Computed properties of BeCd2Hg2S5 (P1)

BeCd2Hg2S5 was derived from BeCd4S5 (I-4; itself a constructed crystal) by replacing 50% of the Cd by Hg in an ordered pattern.

The geometry is from HSE06 (VASP, 450 eV cutoff). Single-point runs followed with G0W0@PBEsol (VASP). Values from r2SCAN (VASP) follow a separate relaxation.

Computing times, on virtual CPUs of a shared Intel Xeon server
Method | k-points | One run
HSE06 (VASP) | 3×3×3 | 6.2 min on 16 CPUs
r2SCAN (VASP) | 5×5×5 | 3.2 min on 4 CPUs
mTASK (VASP) | 5×5×5 | 5.2 min on 2 CPUs
G0W0@PBEsol (VASP) | 3×3×3 | 38 min on 16 CPUs
evGW0@r2SCAN (VASP) | 2×2×2 | 24 min on 16 CPUs
One run is the wall time to compute the 10-atom cell from scratch, at fixed geometry with those k-points, plus any analysis of its bands, orbitals and charges, which differs between methods. Semilocal runs correct the energies, forces and stresses of HSE06 (VASP) for a coarse k-mesh, and a single run's time leaves them out.

The G0W0@PBEsol gap is rough, as its basis and k-mesh aren't fully converged. Spin-orbit coupling is left out of the properties listed below, though the crystal holds Hg. The formation energy's elemental references include the S8 molecule. The HSE06 k-mesh is coarse, which can put its gap about 0.05 eV off.

The crystal is triclinic (P1). Its primitive cell in fractional coordinates:
a, b, c = 6.942, 6.944, 6.953 Å; α, β, γ = 99.7°, 99.74°, 131.5°
Be 0.9995 0.0001 0.9996
S 0.7505 0.2483 0.4996
S 0.2938 0.0324 0.9057
S 0.6095 0.7059 0.7395
S 0.132 0.3914 0.0939
S 0.9636 0.8712 0.2603
Cd 0.6043 0.789 0.3949
Cd 0.2081 0.6025 0.8138
Hg 0.7917 0.398 0.1852
Hg 0.3969 0.2112 0.6077

At 0 K, the machine-learned potential SevenNet-0 finds no imaginary vibration at the zone centre.

Property | HSE06 | G0W0@PBEsol | r2SCAN
Band gap (eV) | 1.88 | 1.57 | 1.27
Formation energy (eV/atom) | −0.590 | n/a | −0.619
Volume per atom (Å³) | 22.89 | n/a | 22.92
Harmonic-mean electron mass (m_e) | n/a | n/a | 0.148

In HSE06 the gap is direct; the valence edge is mainly S p; the conduction edge is mainly S s and Hg s. The self-consistent evGW0@r2SCAN in the program VASP gives a band gap of 1.86 eV.